Relaxed structures from a DFT study of InMe3 adsorbed on hydroxylated bixbyite Y2O3(111), with 3.1 bridging OH per nm²

They can include metastable forms and reference structures, such as a clean host or a free molecule. Learned potentials proposed many of the starting structures, and made any amorphous part.

A slab (C3H21InO78Y48), relaxed in r2SCAN+rVV10 with the first 49 atoms held:
151
Lattice="14.9658 0 0 -7.4829 12.9608 0 0 0 32" pbc="T T F"
H -1.825 3.313 5.002
H 5.525 9.718 5.001
H -3.696 12.884 5
H 0.259 6.599 5.153
H -1.896 9.438 5.152
H 1.629 9.884 5.155
O -1.912 3.443 5.949
O 5.454 9.578 5.948
O -3.539 12.895 5.947
O 0.044 6.606 6.089
O -1.782 9.615 6.089
O 1.737 9.692 6.09
O 3.625 6.319 6.573
O -3.821 6.657 6.573
O 0.195 12.936 6.573
O 10.947 0.073 6.771
O 9.253 3.142 6.771
O 2.075 3.438 6.77
O 5.58 3.372 6.772
O 7.615 6.438 6.772
O 9.425 9.44 6.77
Y -1.958 5.545 7.085
Y 3.656 8.487 7.086
Y -1.699 11.879 7.085
Y 3.739 2.058 7.239
Y 7.326 2.067 7.162
Y 11.31 2.204 7.24
Y 9.509 5.306 7.162
Y 5.612 5.577 7.162
Y 7.397 8.688 7.24
Y 1.765 5.472 7.426
Y -0.001 8.637 7.362
Y -3.624 8.691 7.426
Y 1.857 11.748 7.427
Y 0.221 2.395 7.503
Y -5.519 11.567 7.505
Y 5.295 11.95 7.504
O 1.839 0.818 7.775
O 13.335 1.179 7.775
O 7.274 10.954 7.776
O 5.481 0.798 8.087
O 11.531 4.343 8.086
O -0.264 4.528 8.118
O 5.435 7.81 8.087
O 3.69 10.464 8.118
O -3.429 10.92 8.118
O -1.657 7.545 8.301
O 1.773 7.75 8.301
O -0.12 10.617 8.302
O 7.568 2.321 9.304
O 5.703 5.245 9.309
O 9.175 5.401 9.308
O 11.027 1.929 9.474
O 3.64 2.444 9.476
O 7.779 8.584 9.48
O 2.053 5.157 9.641
O -4.034 8.608 9.646
O 1.993 12.149 9.643
O 0.23 2.148 9.731
O -5.74 11.682 9.737
O 5.498 12.075 9.737
Y 2.1 0.945 10.111
Y 13.093 1.344 10.11
Y 7.251 10.665 10.108
Y 5.617 1.34 10.188
Y 10.995 4.193 10.188
Y 5.845 7.419 10.189
Y 0.005 4.323 10.322
Y -3.739 10.789 10.327
Y 3.72 10.799 10.333
Y 7.486 4.318 10.36
Y 9.129 1.22 10.477
Y 3.977 4.435 10.481
Y 1.883 7.291 10.531
Y 9.352 7.298 10.49
Y -2.092 7.686 10.543
Y 0.219 10.944 10.534
O -0.213 6.487 10.915
O 1.957 9.518 10.908
O -1.752 9.91 10.921
O 4.023 0.021 11.008
O 12.932 3.472 11.001
O 5.484 9.455 11.025
O 7.187 0.068 11.181
O 11.322 6.194 11.19
O 3.959 6.7 11.205
O 5.783 3.229 11.389
O 9.274 3.397 11.387
O 7.395 6.334 11.39
O 13.187 0.863 12.339
O 1.642 1.105 12.348
O 7.605 10.973 12.356
O 0.277 4.111 12.518
O -4.05 10.655 12.535
O 9.541 0.834 12.562
O 3.434 4.278 12.585
O 9.479 7.84 12.591
O 3.746 11.09 12.563
O 1.683 7.453 12.825
O -1.82 7.805 12.858
O 0.202 10.664 12.852
Y -1.757 3.155 13.208
Y -0.185 6.229 13.165
Y 2.116 9.639 13.16
Y 5.653 9.889 13.205
Y -1.97 10.015 13.165
Y -3.866 12.9 13.217
Y 14.963 0.002 13.292
Y 3.643 6.362 13.414
Y -3.725 6.58 13.426
Y 0.091 12.925 13.432
Y 9.363 3.055 13.539
Y 5.457 3.315 13.541
Y 7.651 6.569 13.54
Y 11.308 0.15 13.573
Y 1.94 3.069 13.573
Y 9.184 9.723 13.582
O 7.352 2.202 13.912
O -2.055 5.195 13.861
O 9.4 5.266 13.918
O 5.712 5.489 13.899
O -1.945 12.153 13.866
O 4.028 8.569 14.015
O 3.809 1.967 14.09
O 11.359 2.317 14.079
O 7.267 8.671 14.091
O 5.754 11.915 14.531
O -0.048 2.03 14.558
O 1.796 5.225 14.637
O -5.696 11.981 14.558
O -3.902 8.724 14.697
O 2 12.154 14.732
H 0.822 8.128 15.341
H -0.28 2.038 15.491
H 0.904 9.904 15.478
H 5.773 11.685 15.466
H -5.586 12.17 15.494
H 1.828 5.408 15.58
H -3.73 8.735 15.642
H 1.96 11.89 15.654
C 1.286 8.959 15.885
H 4.343 5.889 16.092
In 3.502 8.604 16.126
C 3.896 6.561 16.832
H 5.698 10.124 16.787
H 4.269 11.207 16.793
H 0.9 8.914 16.907
C 4.644 10.218 17.066
H 3.003 6.088 17.248
H 4.627 6.638 17.641
H 4.587 10.131 18.153

A slab (C3H21InO78Y48), relaxed in r2SCAN+rVV10 with the first 49 atoms held:
151
Lattice="14.9658 0 0 -7.4829 12.9608 0 0 0 32" pbc="T T F"
H -1.825 3.313 5.002
H 5.525 9.718 5.001
H -3.696 12.884 5
H 0.259 6.599 5.153
H -1.896 9.438 5.152
H 1.629 9.884 5.155
O -1.912 3.443 5.949
O 5.454 9.578 5.948
O -3.539 12.895 5.947
O 0.044 6.606 6.089
O -1.782 9.615 6.089
O 1.737 9.692 6.09
O 3.625 6.319 6.573
O -3.821 6.657 6.573
O 0.195 12.936 6.573
O 10.947 0.073 6.771
O 9.253 3.142 6.771
O 2.075 3.438 6.77
O 5.58 3.372 6.772
O 7.615 6.438 6.772
O 9.425 9.44 6.77
Y -1.958 5.545 7.085
Y 3.656 8.487 7.086
Y -1.699 11.879 7.085
Y 3.739 2.058 7.239
Y 7.326 2.067 7.162
Y 11.31 2.204 7.24
Y 9.509 5.306 7.162
Y 5.612 5.577 7.162
Y 7.397 8.688 7.24
Y 1.765 5.472 7.426
Y -0.001 8.637 7.362
Y -3.624 8.691 7.426
Y 1.857 11.748 7.427
Y 0.221 2.395 7.503
Y -5.519 11.567 7.505
Y 5.295 11.95 7.504
O 1.839 0.818 7.775
O 13.335 1.179 7.775
O 7.274 10.954 7.776
O 5.481 0.798 8.087
O 11.531 4.343 8.086
O -0.264 4.528 8.118
O 5.435 7.81 8.087
O 3.69 10.464 8.118
O -3.429 10.92 8.118
O -1.657 7.545 8.301
O 1.773 7.75 8.301
O -0.12 10.617 8.302
O 7.568 2.32 9.304
O 5.703 5.245 9.309
O 9.175 5.401 9.308
O 11.027 1.929 9.474
O 3.64 2.444 9.476
O 7.779 8.584 9.48
O 2.053 5.157 9.641
O -4.034 8.608 9.645
O 1.993 12.149 9.643
O 0.23 2.148 9.731
O -5.74 11.682 9.737
O 5.498 12.075 9.737
Y 2.1 0.945 10.111
Y 13.093 1.344 10.11
Y 7.251 10.665 10.108
Y 5.617 1.34 10.188
Y 10.995 4.192 10.188
Y 5.845 7.419 10.189
Y 0.005 4.323 10.322
Y -3.739 10.789 10.327
Y 3.721 10.799 10.333
Y 7.486 4.318 10.36
Y 9.129 1.22 10.478
Y 3.977 4.436 10.481
Y 1.883 7.291 10.532
Y 9.352 7.297 10.49
Y -2.092 7.686 10.543
Y 0.219 10.944 10.534
O -0.213 6.487 10.915
O 1.957 9.519 10.909
O -1.752 9.91 10.921
O 4.023 0.021 11.008
O 12.932 3.472 11.001
O 5.485 9.455 11.024
O 7.187 0.068 11.181
O 11.323 6.194 11.19
O 3.959 6.7 11.205
O 5.784 3.229 11.389
O 9.274 3.397 11.388
O 7.395 6.334 11.39
O 13.187 0.863 12.338
O 1.642 1.105 12.347
O 7.605 10.973 12.355
O 0.277 4.111 12.518
O -4.05 10.655 12.535
O 9.541 0.833 12.563
O 3.433 4.278 12.585
O 9.479 7.84 12.591
O 3.747 11.09 12.562
O 1.684 7.453 12.826
O -1.82 7.805 12.858
O 0.201 10.664 12.851
Y -1.757 3.155 13.208
Y -0.184 6.23 13.166
Y 2.117 9.641 13.161
Y 5.654 9.889 13.205
Y -1.97 10.014 13.165
Y -3.866 12.9 13.217
Y -0.003 0.002 13.291
Y 3.642 6.362 13.414
Y -3.725 6.58 13.426
Y 0.091 12.924 13.431
Y 9.363 3.055 13.54
Y 5.458 3.315 13.541
Y 7.65 6.569 13.54
Y 11.309 0.15 13.572
Y 1.94 3.069 13.573
Y 9.184 9.722 13.582
O 7.353 2.201 13.913
O -2.055 5.195 13.861
O 9.4 5.266 13.918
O 5.712 5.489 13.899
O -1.945 12.153 13.866
O 4.028 8.57 14.015
O 3.809 1.967 14.09
O 11.359 2.317 14.08
O 7.268 8.671 14.091
O 5.754 11.915 14.531
O -0.049 2.029 14.558
O 1.796 5.224 14.636
O -5.696 11.981 14.558
O -3.901 8.723 14.696
O 2.002 12.142 14.727
H 0.831 8.117 15.34
H -0.281 2.041 15.49
H 0.898 9.894 15.479
H 5.776 11.685 15.465
H -5.588 12.171 15.493
H 1.827 5.407 15.58
H -3.729 8.735 15.642
H 1.96 11.883 15.651
C 1.287 8.952 15.885
H 4.353 5.891 16.089
In 3.504 8.603 16.125
C 3.9 6.558 16.828
H 5.705 10.114 16.777
H 4.281 11.202 16.794
H 0.9 8.902 16.907
C 4.653 10.211 17.063
H 3.006 6.081 17.239
H 4.626 6.636 17.64
H 4.603 10.123 18.15

A slab (C3H21InO78Y48), relaxed in r2SCAN+rVV10 with the first 49 atoms held:
151
Lattice="14.9658 0 0 -7.4829 12.9608 0 0 0 32" pbc="T T F"
H -1.825 3.313 5.002
H 5.525 9.718 5.001
H -3.696 12.884 5
H 0.259 6.599 5.153
H -1.896 9.438 5.152
H 1.629 9.884 5.155
O -1.912 3.443 5.949
O 5.454 9.578 5.948
O -3.539 12.895 5.947
O 0.044 6.606 6.089
O -1.782 9.615 6.089
O 1.737 9.692 6.09
O 3.625 6.319 6.573
O -3.821 6.657 6.573
O 0.195 12.936 6.573
O 10.947 0.073 6.771
O 9.253 3.142 6.771
O 2.075 3.438 6.77
O 5.58 3.372 6.772
O 7.615 6.438 6.772
O 9.425 9.44 6.77
Y -1.958 5.545 7.085
Y 3.656 8.487 7.086
Y -1.699 11.879 7.085
Y 3.739 2.058 7.239
Y 7.326 2.067 7.162
Y 11.31 2.204 7.24
Y 9.509 5.306 7.162
Y 5.612 5.577 7.162
Y 7.397 8.688 7.24
Y 1.765 5.472 7.426
Y -0.001 8.637 7.362
Y -3.624 8.691 7.426
Y 1.857 11.748 7.427
Y 0.221 2.395 7.503
Y -5.519 11.567 7.505
Y 5.295 11.95 7.504
O 1.839 0.818 7.775
O 13.335 1.179 7.775
O 7.274 10.954 7.776
O 5.481 0.798 8.087
O 11.531 4.343 8.086
O -0.264 4.528 8.118
O 5.435 7.81 8.087
O 3.69 10.464 8.118
O -3.429 10.92 8.118
O -1.657 7.545 8.301
O 1.773 7.75 8.301
O -0.12 10.617 8.302
O 7.568 2.321 9.304
O 5.703 5.245 9.309
O 9.175 5.401 9.308
O 11.027 1.929 9.474
O 3.64 2.444 9.476
O 7.779 8.584 9.48
O 2.053 5.157 9.641
O -4.033 8.608 9.646
O 1.993 12.149 9.643
O 0.23 2.148 9.731
O -5.739 11.682 9.737
O 5.498 12.075 9.737
Y 2.1 0.945 10.111
Y 13.093 1.344 10.109
Y 7.251 10.665 10.108
Y 5.617 1.34 10.188
Y 10.995 4.193 10.188
Y 5.844 7.419 10.189
Y 0.005 4.323 10.322
Y -3.739 10.789 10.327
Y 3.721 10.799 10.333
Y 7.486 4.319 10.36
Y 9.129 1.22 10.477
Y 3.977 4.436 10.481
Y 1.883 7.291 10.532
Y 9.352 7.298 10.49
Y -2.092 7.686 10.543
Y 0.219 10.944 10.535
O -0.213 6.487 10.915
O 1.957 9.518 10.909
O -1.752 9.91 10.921
O 4.023 0.021 11.008
O 12.932 3.472 11.001
O 5.484 9.455 11.024
O 7.187 0.068 11.181
O 11.322 6.194 11.19
O 3.958 6.699 11.205
O 5.783 3.229 11.389
O 9.274 3.397 11.387
O 7.395 6.334 11.39
O 13.187 0.863 12.338
O 1.642 1.105 12.347
O 7.605 10.973 12.356
O 0.277 4.11 12.518
O -4.05 10.655 12.535
O 9.541 0.834 12.562
O 3.433 4.277 12.585
O 9.479 7.84 12.591
O 3.747 11.09 12.563
O 1.683 7.453 12.826
O -1.82 7.805 12.859
O 0.202 10.664 12.852
Y -1.757 3.155 13.207
Y -0.185 6.229 13.166
Y 2.117 9.64 13.162
Y 5.654 9.889 13.205
Y -1.97 10.015 13.165
Y -3.866 12.9 13.217
Y 14.963 0.002 13.291
Y 3.642 6.362 13.414
Y -3.725 6.58 13.426
Y 0.091 12.925 13.431
Y 9.363 3.055 13.539
Y 5.457 3.315 13.541
Y 7.65 6.569 13.54
Y 11.309 0.15 13.572
Y 1.94 3.069 13.573
Y 9.184 9.722 13.582
O 7.353 2.202 13.912
O -2.055 5.195 13.86
O 9.399 5.266 13.918
O 5.711 5.489 13.899
O -1.945 12.153 13.866
O 4.029 8.568 14.014
O 3.809 1.967 14.09
O 11.359 2.317 14.079
O 7.268 8.671 14.091
O 5.754 11.916 14.53
O -0.049 2.029 14.558
O 1.792 5.224 14.635
O -5.696 11.981 14.558
O -3.901 8.723 14.697
O 2.002 12.15 14.73
H 0.837 8.142 15.33
H -0.282 2.04 15.49
H 0.917 9.916 15.497
H 5.778 11.684 15.465
H -5.588 12.171 15.493
H 1.824 5.407 15.578
H -3.729 8.735 15.642
H 1.961 11.893 15.654
C 1.298 8.965 15.89
H 4.334 5.878 16.092
In 3.512 8.601 16.126
H 5.735 10.087 16.748
C 3.885 6.551 16.828
H 4.319 11.186 16.819
H 0.907 8.901 16.91
C 4.691 10.188 17.062
H 2.985 6.085 17.236
H 4.609 6.622 17.644
H 4.667 10.081 18.148

A slab (C3H21InO78Y48), relaxed in r2SCAN+rVV10 with the first 49 atoms held:
151
Lattice="14.9658 0 0 -7.4829 12.9608 0 0 0 32" pbc="T T F"
H -1.825 3.313 5.002
H 5.525 9.718 5.001
H -3.696 12.884 5
H 0.259 6.599 5.153
H -1.896 9.438 5.152
H 1.629 9.884 5.155
O -1.912 3.443 5.949
O 5.454 9.578 5.948
O -3.539 12.895 5.947
O 0.044 6.606 6.089
O -1.782 9.615 6.089
O 1.737 9.692 6.09
O 3.625 6.319 6.573
O -3.821 6.657 6.573
O 0.195 12.936 6.573
O 10.947 0.073 6.771
O 9.253 3.142 6.771
O 2.075 3.438 6.77
O 5.58 3.372 6.772
O 7.615 6.438 6.772
O 9.425 9.44 6.77
Y -1.958 5.545 7.085
Y 3.656 8.487 7.086
Y -1.699 11.879 7.085
Y 3.739 2.058 7.239
Y 7.326 2.067 7.162
Y 11.31 2.204 7.24
Y 9.509 5.306 7.162
Y 5.612 5.577 7.162
Y 7.397 8.688 7.24
Y 1.765 5.472 7.426
Y -0.001 8.637 7.362
Y -3.624 8.691 7.426
Y 1.857 11.748 7.427
Y 0.221 2.395 7.503
Y -5.519 11.567 7.505
Y 5.295 11.95 7.504
O 1.839 0.818 7.775
O 13.335 1.179 7.775
O 7.274 10.954 7.776
O 5.481 0.798 8.087
O 11.531 4.343 8.086
O -0.264 4.528 8.118
O 5.435 7.81 8.087
O 3.69 10.464 8.118
O -3.429 10.92 8.118
O -1.657 7.545 8.301
O 1.773 7.75 8.301
O -0.12 10.617 8.302
O 7.573 2.316 9.308
O 5.712 5.245 9.309
O 9.174 5.41 9.315
O 11.027 1.928 9.477
O 3.643 2.444 9.475
O 7.781 8.578 9.482
O 2.047 5.155 9.639
O -4.043 8.606 9.65
O 1.991 12.148 9.641
O 0.228 2.147 9.731
O -5.736 11.684 9.735
O 5.507 12.079 9.734
Y 2.103 0.947 10.111
Y 13.094 1.343 10.112
Y 7.259 10.662 10.111
Y 5.619 1.341 10.188
Y 10.992 4.193 10.19
Y 5.841 7.415 10.19
Y 0.008 4.319 10.322
Y -3.739 10.792 10.323
Y 3.729 10.803 10.314
Y 7.487 4.319 10.365
Y 9.131 1.214 10.487
Y 3.974 4.44 10.482
Y 1.876 7.293 10.532
Y 9.34 7.302 10.516
Y -2.1 7.685 10.535
Y 0.221 10.934 10.538
O -0.22 6.482 10.904
O 1.975 9.521 10.909
O -1.754 9.906 10.911
O 4.028 0.021 11.004
O 12.93 3.473 11.008
O 5.492 9.461 10.999
O 7.189 0.058 11.189
O 11.307 6.201 11.198
O 3.943 6.701 11.178
O 5.786 3.229 11.388
O 9.277 3.384 11.387
O 7.389 6.332 11.421
O 13.188 0.86 12.346
O 1.643 1.111 12.34
O 7.627 10.95 12.366
O 0.275 4.118 12.527
O -4.051 10.655 12.531
O 3.781 11.131 12.523
O 9.541 0.82 12.585
O 3.432 4.285 12.576
O 9.439 7.853 12.636
O -1.823 7.795 12.837
O 1.642 7.466 12.852
O 0.197 10.637 12.853
Y -0.198 6.235 13.146
Y 2.176 9.656 13.146
Y -1.756 3.153 13.217
Y 5.6 9.893 13.179
Y -1.974 10.006 13.158
Y -3.856 12.916 13.217
Y -7.474 12.957 13.29
Y 3.653 6.424 13.411
Y -3.721 6.578 13.423
Y 0.09 12.897 13.426
Y 9.362 3.035 13.538
Y 5.455 3.326 13.538
Y 11.327 0.144 13.581
Y 1.952 3.081 13.571
Y 7.663 6.536 13.584
Y 9.226 9.761 13.617
O 4.034 8.565 13.834
O 7.35 2.186 13.912
O -2.061 5.195 13.872
O 9.41 5.246 13.885
O 5.708 5.497 13.902
O -1.943 12.143 13.866
O 3.818 1.975 14.085
O 11.36 2.307 14.093
O 7.26 8.7 14.203
O 5.755 11.902 14.548
O -5.669 12.033 14.521
O -0.048 2.031 14.553
O 1.88 5.216 14.688
O -3.807 8.741 14.66
O 2.038 11.952 14.686
H -0.269 2.019 15.489
H 5.799 11.624 15.469
H -5.583 12.095 15.477
H 1.798 5.343 15.637
H -3.699 8.74 15.615
H 1.995 11.802 15.635
H 4.522 9.551 16.109
H 6.779 5.909 16.246
H 8.533 6.217 16.266
H -5.236 10.074 16.35
In 7.146 8.682 16.389
C 7.566 6.541 16.668
C 5.223 9.576 16.947
C 8.824 10.034 16.962
H 8.45 11.055 17.088
H 5.335 10.602 17.31
H 7.601 6.335 17.74
H 4.777 8.999 17.76
H 9.152 9.693 17.948

The free adsorbate (C3H9In), relaxed in r2SCAN+rVV10:
13
C3H9In
In 0.003 0.013 -0.009
C 0.67 -2.034 0.252
H 1.085 -2.397 -0.691
H -0.158 -2.689 0.525
H 1.45 -2.107 1.009
C 1.36 1.653 0.407
H 2.383 1.392 0.133
H 1.348 1.866 1.478
H 1.068 2.559 -0.122
C -2.028 0.392 -0.669
H -2.136 1.388 -1.096
H -2.342 -0.349 -1.404
H -2.703 0.315 0.187
